Relaxed structures: In0.1875Al0.375Ga0.4375As/In0.125Ga0.875As0.8125P0.1875 on GaAs(001)

Each layer is strained to the substrate's lattice, and an alloy is one quasirandom cell.

A superlattice of the two layers (Al7As43Ga32In9P5), relaxed in r2SCAN:
96
Lattice="7.9917 0 0 0 7.9917 0 0 0 34.4834" pbc="T T T"
Ga 3.983 7.919 0.742
In 0.034 4.024 0.79
Ga 3.963 4.061 0.807
In 0.019 7.953 0.798
As 5.906 4.006 2.287
As 2.121 7.958 2.302
As 5.879 7.975 2.264
As 2.089 4.02 2.354
Al 2.049 1.976 3.69
Ga 5.929 1.985 3.675
Ga 2.047 6.007 3.747
Ga 5.945 6 3.7
As 7.984 1.897 5.017
As 7.98 6.082 5.058
As 3.992 1.995 5.17
As 4.008 5.993 5.193
Al 3.999 0.003 6.584
Al 7.981 0.004 6.56
Ga 4.001 3.991 6.585
In 7.988 3.981 6.574
As 2.002 0.002 7.988
As 5.982 0.004 7.996
As 2.104 3.991 8.092
As 5.888 3.985 8.095
Al 2.039 6.017 9.444
Ga 5.937 6.014 9.448
Al 2.044 1.971 9.452
Al 5.941 1.968 9.457
As 7.987 1.996 10.743
As 7.986 5.994 10.751
As 3.995 1.965 10.946
As 3.988 6.024 10.948
Ga 4 3.992 12.34
Ga 3.997 0.002 12.416
In 7.983 0.002 12.378
In 7.974 3.992 12.375
As 2.078 0.017 13.908
As 5.905 0.007 13.926
As 2.107 3.98 13.851
As 5.872 3.99 13.892
Ga 2.047 5.972 15.242
Al 2.036 2.023 15.303
Ga 5.93 2.008 15.332
Ga 5.928 5.986 15.305
As 0.02 5.917 16.584
As 0 2.093 16.654
As 3.97 1.994 16.801
As 3.953 6.004 16.753
Ga 0.016 4.041 18.122
Ga 3.975 4.02 18.169
In 0.067 7.967 18.158
Ga 3.927 7.975 18.206
As 5.999 4.112 19.523
As 1.991 4.011 19.598
As 5.907 7.886 19.581
P 2.086 7.984 19.681
Ga 2.019 1.973 20.99
In 5.993 2.012 21.023
Ga 2.053 6.024 21.032
Ga 5.937 5.995 21.077
As 0.014 6.013 22.42
P 3.98 5.999 22.44
As 0.112 1.986 22.496
As 3.9 1.998 22.512
Ga 0.03 4.016 23.84
Ga 3.976 4.057 23.806
Ga 3.941 7.937 23.852
Ga 0.063 7.978 23.887
As 2.02 4.019 25.237
As 5.982 4.005 25.209
P 2.007 7.976 25.247
As 5.993 7.986 25.227
Ga 2.017 1.965 26.589
Ga 5.98 2.003 26.632
Ga 2.008 6.035 26.596
Ga 5.986 5.992 26.641
As 0.018 2.063 28.006
As 0.029 5.936 27.986
As 3.969 6.016 28.03
As 3.982 1.977 28.052
Ga 3.973 4.009 29.414
Ga 0.043 4.02 29.468
Ga 3.942 7.977 29.487
In 0.066 7.977 29.564
As 5.972 4.092 30.798
As 2.045 3.998 30.908
As 5.868 7.895 30.931
P 2.143 7.982 31.011
Ga 2.089 1.972 32.316
Ga 2.104 6.009 32.348
In 5.946 2.035 32.356
Ga 5.887 5.958 32.371
As 0.004 5.992 33.607
As 0.128 1.989 33.713
P 3.987 5.963 33.834
As 3.907 2.018 33.938
